Relaxed structures: Fm-3m MgO(100) on R-3m RbSmO2(0001)

10 cells of MgO(100) on 8 of RbSmO2(0001), with [011] along [1-100]; the film is strained by +4.5% and −3.4% in the plane and −0.3% along its normal. The learned potential PET-MAD placed the film on the substrate, for up to three pairs of terminations. DFT then relaxed up to 6 Å on each side of the interface, with the rest of the substrate held and the rest of the film rigid, and the same atoms of each slab alone.

The interface (90 Mg, 138 O, 24 Rb and 24 Sm atoms), relaxed in r2SCAN+rVV10:
276
Lattice="-5.358 -3.0935 0 7.1441 -12.3739 0 0 0 53.76" pbc="T T F"
Rb 3.442 -12.452 6.999
Rb 1.656 -9.359 6.999
Rb -0.13 -6.265 6.999
Rb -1.916 -3.172 6.999
O 3.497 -10.354 8.809
O 1.711 -7.261 8.809
O -0.075 -4.167 8.809
O -1.861 -1.074 8.809
O 1.828 -13.379 8.931
O 0.042 -10.286 8.931
O -1.744 -7.192 8.931
O -3.53 -4.099 8.931
Sm 5.369 -11.335 9.883
Sm 3.583 -8.242 9.883
Sm 1.796 -5.149 9.883
Sm 0.01 -2.055 9.883
Sm 3.553 -14.445 10.018
Sm 1.767 -11.352 10.018
Sm -0.019 -8.259 10.018
Sm -1.805 -5.165 10.018
O 3.593 -12.36 11.108
O 1.807 -9.267 11.108
O 5.316 -9.303 11.055
O 0.021 -6.173 11.108
O 3.53 -6.21 11.055
O -1.765 -3.08 11.108
O 1.744 -3.117 11.055
O -0.042 -0.023 11.055
Rb 1.786 -13.405 13.14
Rb 0 -10.312 13.14
Rb 3.572 -10.312 13.14
Rb -1.786 -7.218 13.14
Rb 1.786 -7.218 13.14
Rb -3.572 -4.125 13.14
Rb 0 -4.125 13.14
Rb -1.786 -1.031 13.14
O 1.786 -11.343 15.213
O 5.358 -11.343 15.213
O 0 -8.249 15.213
O 3.572 -8.249 15.213
O -1.786 -5.156 15.213
O 1.786 -5.156 15.213
O -3.572 -2.062 15.213
O 0 -2.062 15.213
Sm 3.572 -12.374 16.392
Sm 1.786 -9.28 16.392
Sm 5.358 -9.28 16.392
Sm 0 -6.187 16.392
Sm 3.572 -6.187 16.392
Sm -1.786 -3.094 16.392
Sm 1.786 -3.094 16.392
Sm 0 0 16.392
O 1.786 -13.405 17.571
O 0 -10.312 17.571
O 3.572 -10.312 17.571
O -1.786 -7.218 17.571
O 1.786 -7.218 17.571
O -3.572 -4.125 17.571
O 0 -4.125 17.571
O -1.786 -1.031 17.571
Rb 1.786 -11.343 19.644
Rb 5.358 -11.343 19.644
Rb 0 -8.249 19.644
Rb 3.572 -8.249 19.644
Rb -1.786 -5.156 19.644
Rb 1.786 -5.156 19.644
Rb -3.572 -2.062 19.644
Rb 0 -2.062 19.644
O 3.537 -12.395 21.687
O 1.751 -9.3 21.687
O -0.036 -6.207 21.687
O -1.822 -3.115 21.688
O 0.057 -12.341 21.765
O -1.73 -9.247 21.765
O -3.517 -6.155 21.765
O -5.303 -3.062 21.765
Sm 3.586 -10.303 22.81
Sm 1.799 -7.21 22.81
Sm 0.012 -4.118 22.811
Sm -1.773 -1.023 22.811
Sm 1.778 -13.411 22.998
Sm -0.007 -10.316 23
Sm -1.796 -7.224 22.996
Sm -3.583 -4.131 22.999
O 5.301 -11.376 23.988
O 3.517 -8.282 23.988
O 1.728 -5.19 23.988
O -0.057 -2.095 23.99
O 3.669 -14.378 24.136
O 1.886 -11.284 24.137
O 0.1 -8.192 24.136
O -1.689 -5.1 24.135
Rb 3.726 -12.284 25.874
Rb 1.95 -9.186 25.878
Rb 0.151 -6.1 25.872
Rb -1.635 -3.006 25.877
Mg 3.405 -13.333 30.045
O 1.354 -12.866 30.009
Mg 6.091 -11.782 30.035
O 4.031 -11.321 29.989
Mg 1.975 -10.858 30.044
O -0.075 -10.391 30.007
Mg 4.66 -9.307 30.032
O 2.601 -8.846 29.988
Mg 0.546 -8.382 30.045
O -1.504 -7.916 30.009
Mg 3.231 -6.832 30.033
O 1.173 -6.37 29.99
Mg -0.882 -5.907 30.046
O -2.931 -5.44 30.008
Mg 1.804 -4.356 30.036
O -0.254 -3.895 29.992
Mg -2.31 -3.432 30.047
O -4.359 -2.966 30.007
Mg 0.376 -1.882 30.034
O -1.683 -1.421 29.991
O 3.41 -13.329 32.119
Mg 1.353 -12.867 32.113
O 6.085 -11.784 32.117
Mg 4.034 -11.319 32.111
O 1.98 -10.854 32.119
Mg -0.077 -10.392 32.112
O 4.656 -9.31 32.116
Mg 2.605 -8.844 32.111
O 0.552 -8.38 32.119
Mg -1.505 -7.917 32.113
O 3.227 -6.835 32.116
Mg 1.176 -6.369 32.111
O -0.877 -5.904 32.12
Mg -2.933 -5.442 32.114
O 1.799 -4.36 32.117
Mg -0.252 -3.894 32.112
O -2.305 -3.43 32.12
Mg -4.362 -2.967 32.114
O 0.371 -1.885 32.117
Mg -1.681 -1.419 32.112
Mg 3.409 -13.329 34.209
O 1.354 -12.866 34.206
Mg 6.087 -11.783 34.209
O 4.033 -11.319 34.206
Mg 1.98 -10.855 34.208
O -0.075 -10.391 34.206
Mg 4.657 -9.309 34.208
O 2.604 -8.844 34.206
Mg 0.551 -8.38 34.208
O -1.504 -7.916 34.206
Mg 3.229 -6.834 34.209
O 1.176 -6.369 34.207
Mg -0.878 -5.905 34.209
O -2.932 -5.441 34.206
Mg 1.8 -4.359 34.209
O -0.253 -3.894 34.207
Mg -2.306 -3.43 34.209
O -4.361 -2.967 34.206
Mg 0.371 -1.884 34.209
O -1.682 -1.42 34.207
O 3.408 -13.33 36.298
Mg 1.354 -12.866 36.298
O 6.087 -11.783 36.298
Mg 4.033 -11.319 36.298
O 1.979 -10.855 36.298
Mg -0.075 -10.391 36.298
O 4.658 -9.308 36.298
Mg 2.604 -8.844 36.298
O 0.55 -8.38 36.298
Mg -1.503 -7.916 36.298
O 3.229 -6.833 36.298
Mg 1.176 -6.369 36.298
O -0.878 -5.905 36.298
Mg -2.932 -5.441 36.298
O 1.801 -4.359 36.298
Mg -0.253 -3.895 36.298
O -2.307 -3.431 36.298
Mg -4.361 -2.967 36.298
O 0.372 -1.884 36.298
Mg -1.682 -1.42 36.298
Mg 3.408 -13.33 38.384
O 1.354 -12.866 38.384
Mg 6.087 -11.783 38.384
O 4.033 -11.319 38.384
Mg 1.979 -10.855 38.384
O -0.075 -10.391 38.384
Mg 4.658 -9.308 38.384
O 2.604 -8.844 38.384
Mg 0.55 -8.38 38.384
O -1.503 -7.916 38.384
Mg 3.229 -6.833 38.384
O 1.176 -6.369 38.384
Mg -0.878 -5.905 38.384
O -2.932 -5.441 38.384
Mg 1.801 -4.359 38.384
O -0.253 -3.895 38.384
Mg -2.307 -3.431 38.384
O -4.361 -2.967 38.384
Mg 0.372 -1.884 38.384
O -1.682 -1.42 38.384
O 3.408 -13.33 40.471
Mg 1.354 -12.866 40.471
O 6.087 -11.783 40.471
Mg 4.033 -11.319 40.471
O 1.979 -10.855 40.471
Mg -0.075 -10.391 40.471
O 4.658 -9.308 40.471
Mg 2.604 -8.844 40.471
O 0.55 -8.38 40.471
Mg -1.503 -7.916 40.471
O 3.229 -6.833 40.471
Mg 1.176 -6.369 40.471
O -0.878 -5.905 40.471
Mg -2.932 -5.441 40.471
O 1.801 -4.359 40.471
Mg -0.253 -3.895 40.471
O -2.307 -3.431 40.471
Mg -4.361 -2.967 40.471
O 0.372 -1.884 40.471
Mg -1.682 -1.42 40.471
O 1.352 -12.867 42.543
O 4.031 -11.32 42.543
O -0.077 -10.392 42.543
O 2.602 -8.845 42.543
O -1.505 -7.917 42.543
O 1.173 -6.37 42.543
O -2.934 -5.442 42.543
O -0.255 -3.896 42.543
O -4.363 -2.967 42.543
O -1.684 -1.421 42.543
Mg 3.405 -13.331 42.559
Mg 6.085 -11.785 42.559
Mg 1.977 -10.857 42.559
Mg 4.656 -9.31 42.559
Mg 0.548 -8.382 42.559
Mg 3.227 -6.835 42.559
Mg -0.881 -5.907 42.559
Mg 1.798 -4.36 42.559
Mg -2.31 -3.432 42.559
Mg 0.369 -1.885 42.559
O 3.405 -13.331 44.626
Mg 1.351 -12.867 44.644
O 6.084 -11.784 44.626
Mg 4.03 -11.321 44.644
O 1.976 -10.856 44.626
Mg -0.078 -10.393 44.644
O 4.655 -9.31 44.626
Mg 2.602 -8.846 44.644
O 0.547 -8.382 44.626
Mg -1.506 -7.918 44.644
O 3.226 -6.835 44.626
Mg 1.173 -6.371 44.644
O -0.881 -5.907 44.626
Mg -2.935 -5.443 44.644
O 1.798 -4.36 44.626
Mg -0.256 -3.896 44.644
O -2.31 -3.432 44.626
Mg -4.364 -2.968 44.644
O 0.369 -1.885 44.626
Mg -1.685 -1.422 44.644
Mg 3.405 -13.332 46.72
O 1.351 -12.868 46.739
Mg 6.084 -11.785 46.72
O 4.03 -11.321 46.739
Mg 1.976 -10.857 46.72
O -0.077 -10.393 46.739
Mg 4.655 -9.311 46.72
O 2.602 -8.846 46.739
Mg 0.547 -8.383 46.72
O -1.506 -7.918 46.739
Mg 3.226 -6.836 46.72
O 1.173 -6.371 46.739
Mg -0.881 -5.908 46.72
O -2.935 -5.443 46.739
Mg 1.798 -4.361 46.72
O -0.256 -3.896 46.739
Mg -2.31 -3.433 46.72
O -4.364 -2.968 46.739
Mg 0.369 -1.886 46.72
O -1.685 -1.422 46.739

The strained slab of Fm-3m MgO(100) alone (90 Mg and 90 O atoms), relaxed in r2SCAN+rVV10:
180
Lattice="-5.358 -3.0935 0 7.1441 -12.3739 0 0 0 30.24" pbc="T T F"
O 1.36 -12.863 6.74
O 4.039 -11.316 6.74
O -0.069 -10.388 6.74
O 2.61 -8.841 6.74
O -1.498 -7.913 6.74
O 1.181 -6.367 6.74
O -2.927 -5.439 6.74
O -0.248 -3.892 6.74
O -4.356 -2.964 6.74
O -1.677 -1.417 6.74
Mg 3.414 -13.327 6.781
Mg 6.093 -11.78 6.781
Mg 1.985 -10.852 6.781
Mg 4.664 -9.305 6.781
Mg 0.556 -8.377 6.781
Mg 3.235 -6.831 6.781
Mg -0.873 -5.903 6.781
Mg 1.806 -4.356 6.781
Mg -2.302 -3.428 6.781
Mg 0.377 -1.881 6.781
Mg 1.36 -12.863 8.849
Mg 4.039 -11.316 8.849
Mg -0.069 -10.388 8.849
Mg 2.61 -8.841 8.849
Mg -1.498 -7.913 8.849
Mg 1.181 -6.367 8.849
Mg -2.927 -5.439 8.849
Mg -0.248 -3.892 8.849
Mg -4.355 -2.964 8.849
Mg -1.677 -1.417 8.849
O 3.414 -13.327 8.857
O 6.093 -11.78 8.857
O 1.985 -10.852 8.857
O 4.664 -9.305 8.857
O 0.556 -8.377 8.857
O 3.235 -6.831 8.857
O -0.873 -5.903 8.857
O 1.806 -4.356 8.857
O -2.302 -3.428 8.857
O 0.377 -1.881 8.857
Mg 3.414 -13.327 10.944
O 1.36 -12.863 10.943
Mg 6.093 -11.78 10.944
O 4.039 -11.316 10.943
Mg 1.985 -10.852 10.944
O -0.069 -10.388 10.943
Mg 4.664 -9.305 10.944
O 2.61 -8.841 10.943
Mg 0.556 -8.377 10.944
O -1.498 -7.913 10.943
Mg 3.235 -6.83 10.944
O 1.181 -6.367 10.943
Mg -0.873 -5.902 10.944
O -2.927 -5.438 10.943
Mg 1.806 -4.356 10.944
O -0.248 -3.892 10.943
Mg -2.301 -3.428 10.944
O -4.355 -2.964 10.943
Mg 0.378 -1.881 10.944
O -1.676 -1.417 10.943
O 3.414 -13.327 13.034
Mg 1.36 -12.863 13.034
O 6.093 -11.78 13.034
Mg 4.039 -11.316 13.034
O 1.985 -10.852 13.034
Mg -0.069 -10.388 13.034
O 4.664 -9.305 13.034
Mg 2.61 -8.841 13.034
O 0.556 -8.377 13.034
Mg -1.498 -7.913 13.034
O 3.235 -6.83 13.034
Mg 1.181 -6.366 13.034
O -0.872 -5.902 13.034
Mg -2.926 -5.438 13.034
O 1.807 -4.356 13.034
Mg -0.247 -3.892 13.034
O -2.301 -3.428 13.034
Mg -4.355 -2.964 13.034
O 0.378 -1.881 13.034
Mg -1.676 -1.417 13.034
Mg 3.414 -13.327 15.12
O 1.36 -12.863 15.12
Mg 6.093 -11.78 15.12
O 4.039 -11.316 15.12
Mg 1.985 -10.852 15.12
O -0.069 -10.388 15.12
Mg 4.664 -9.305 15.12
O 2.61 -8.841 15.12
Mg 0.556 -8.377 15.12
O -1.498 -7.913 15.12
Mg 3.235 -6.83 15.12
O 1.181 -6.366 15.12
Mg -0.872 -5.902 15.12
O -2.926 -5.438 15.12
Mg 1.807 -4.356 15.12
O -0.247 -3.892 15.12
Mg -2.301 -3.428 15.12
O -4.355 -2.964 15.12
Mg 0.378 -1.881 15.12
O -1.676 -1.417 15.12
O 3.414 -13.327 17.207
Mg 1.36 -12.863 17.207
O 6.093 -11.78 17.207
Mg 4.039 -11.316 17.207
O 1.985 -10.852 17.207
Mg -0.069 -10.388 17.207
O 4.664 -9.305 17.207
Mg 2.61 -8.841 17.207
O 0.556 -8.377 17.207
Mg -1.498 -7.913 17.207
O 3.235 -6.83 17.207
Mg 1.181 -6.366 17.207
O -0.872 -5.902 17.207
Mg -2.926 -5.438 17.207
O 1.807 -4.356 17.207
Mg -0.247 -3.892 17.207
O -2.301 -3.428 17.207
Mg -4.355 -2.964 17.207
O 0.378 -1.881 17.207
Mg -1.676 -1.417 17.207
Mg 3.411 -13.328 19.295
O 1.358 -12.864 19.279
Mg 6.09 -11.782 19.295
O 4.037 -11.317 19.279
Mg 1.983 -10.854 19.295
O -0.071 -10.389 19.279
Mg 4.662 -9.307 19.295
O 2.608 -8.842 19.279
Mg 0.554 -8.379 19.295
O -1.5 -7.914 19.279
Mg 3.233 -6.832 19.295
O 1.179 -6.367 19.279
Mg -0.875 -5.904 19.295
O -2.928 -5.439 19.279
Mg 1.804 -4.357 19.295
O -0.249 -3.893 19.279
Mg -2.304 -3.429 19.295
O -4.357 -2.964 19.279
Mg 0.375 -1.883 19.295
O -1.678 -1.418 19.279
O 3.411 -13.328 21.362
Mg 1.357 -12.864 21.379
O 6.09 -11.781 21.362
Mg 4.036 -11.318 21.379
O 1.982 -10.853 21.362
Mg -0.072 -10.39 21.379
O 4.661 -9.307 21.362
Mg 2.607 -8.843 21.379
O 0.553 -8.379 21.362
Mg -1.5 -7.915 21.379
O 3.232 -6.832 21.362
Mg 1.179 -6.368 21.379
O -0.876 -5.904 21.362
Mg -2.929 -5.44 21.379
O 1.803 -4.357 21.362
Mg -0.25 -3.893 21.379
O -2.304 -3.429 21.362
Mg -4.358 -2.965 21.379
O 0.375 -1.882 21.362
Mg -1.679 -1.419 21.379
Mg 3.411 -13.329 23.456
O 1.357 -12.865 23.475
Mg 6.09 -11.782 23.456
O 4.036 -11.318 23.475
Mg 1.982 -10.854 23.456
O -0.072 -10.39 23.475
Mg 4.661 -9.308 23.456
O 2.607 -8.843 23.475
Mg 0.553 -8.38 23.456
O -1.501 -7.915 23.475
Mg 3.232 -6.833 23.456
O 1.179 -6.368 23.475
Mg -0.876 -5.905 23.456
O -2.929 -5.44 23.475
Mg 1.803 -4.358 23.456
O -0.25 -3.893 23.475
Mg -2.304 -3.43 23.456
O -4.358 -2.965 23.475
Mg 0.375 -1.883 23.456
O -1.679 -1.419 23.475
